Relaxed surfaces of PrIrGe2 (Immm)

Miller indices refer to the conventional cell with roughly a = 4.4 Å, b = 9.0 Å, c = 16.2 Å. A slab's termination, or an adsorbate's site, needn't be the most stable one. Unless it was free, the lattice is the bulk crystal's, which may come from another functional.

A (001) slab (16 Ge, 8 Ir and 8 Pr atoms), relaxed in r2SCAN:
32
Lattice="8.8128 0 0 0 8.9796 0 0 0 23.6914" pbc="T T F"
Pr 0.086 2.121 8.124
Pr 0.086 6.859 8.124
Ge 6.826 0 9.022
Ge 2.066 0 9.066
Ge 7.08 4.49 9.174
Ge 1.863 4.49 9.299
Ir 2.207 2.23 10.232
Ir 6.657 2.248 10.159
Ir 2.207 6.75 10.232
Ir 6.657 6.732 10.159
Ge 4.409 3.125 10.85
Ge 4.409 5.854 10.85
Pr 4.403 0 10.985
Ge 0.039 3.077 11.102
Ge 0.039 5.902 11.102
Pr 0.038 0 11.267
Pr 6.572 4.49 12.425
Ge 6.57 1.412 12.589
Ge 6.57 7.567 12.589
Pr 2.207 4.49 12.707
Ge 2.2 1.365 12.842
Ge 2.2 7.615 12.842
Ir 8.765 2.242 13.532
Ir 4.403 2.26 13.46
Ir 4.403 6.72 13.46
Ir 8.765 6.738 13.532
Ge 4.746 0 14.393
Ge 8.342 0 14.518
Ge 4.544 4.49 14.625
Ge 8.597 4.49 14.669
Pr 6.524 2.369 15.567
Pr 6.524 6.611 15.567

A (001) slab with C added as an adsorbate (1 C, 16 Ge, 8 Ir and 8 Pr atoms), relaxed in r2SCAN with the first 16 atoms held:
33
Lattice="8.8128 0 0 0 8.9796 0 0 0 23.6914" pbc="T T F"
Pr 0.086 2.121 6.874
Pr 0.086 6.859 6.874
Ge 2.066 0 7.816
Ge 6.826 0 7.772
Ge 7.08 4.49 7.924
Ge 1.863 4.49 8.049
Ir 6.657 2.248 8.909
Ir 6.657 6.732 8.909
Ir 2.207 2.23 8.982
Ir 2.207 6.75 8.982
Ge 4.409 3.125 9.6
Ge 4.409 5.854 9.6
Pr 4.403 0 9.735
Ge 0.039 3.077 9.852
Ge 0.039 5.902 9.852
Pr 0.038 0 10.017
Pr 6.574 4.49 11.175
Ge 6.562 1.413 11.317
Ge 6.562 7.567 11.317
Pr 2.227 4.49 11.482
Ge 2.212 1.374 11.559
Ge 2.212 7.605 11.559
Ir 4.416 2.245 12.251
Ir 8.761 2.202 12.309
Ir 4.416 6.734 12.251
Ir 8.761 6.778 12.309
Ge 4.487 0 13.138
Ge 8.652 0 13.311
Ge 4.663 4.49 13.389
Ge 8.483 4.49 13.435
C 6.556 4.49 14.147
Pr 6.549 2.164 14.371
Pr 6.549 6.816 14.371

A (001) slab with C added as an adsorbate (1 C, 16 Ge, 8 Ir and 8 Pr atoms), relaxed in r2SCAN with the first 16 atoms held:
33
Lattice="8.8128 0 0 0 8.9796 0 0 0 23.6914" pbc="T T F"
Pr 0.086 2.121 6.874
Pr 0.086 6.859 6.874
Ge 2.066 0 7.816
Ge 6.826 0 7.772
Ge 7.08 4.49 7.924
Ge 1.863 4.49 8.049
Ir 6.657 2.248 8.909
Ir 6.657 6.732 8.909
Ir 2.207 2.23 8.982
Ir 2.207 6.75 8.982
Ge 4.409 3.125 9.6
Ge 4.409 5.854 9.6
Pr 4.403 0 9.735
Ge 0.039 3.077 9.852
Ge 0.039 5.902 9.852
Pr 0.038 0 10.017
Pr 6.577 4.49 11.165
Ge 6.567 1.448 11.315
Ge 6.567 7.531 11.315
Pr 2.226 4.49 11.381
Ge 2.221 1.375 11.601
Ge 2.221 7.605 11.602
Ir 4.426 2.263 12.28
Ir 8.764 2.252 12.318
Ir 4.426 6.717 12.281
Ir 8.764 6.728 12.319
Ge 4.849 0.001 13.22
Ge 8.307 0.001 13.307
Ge 4.491 4.49 13.328
Ge 8.698 4.49 13.372
C 6.552 0.001 14.354
Pr 6.553 2.366 14.439
Pr 6.553 6.616 14.44
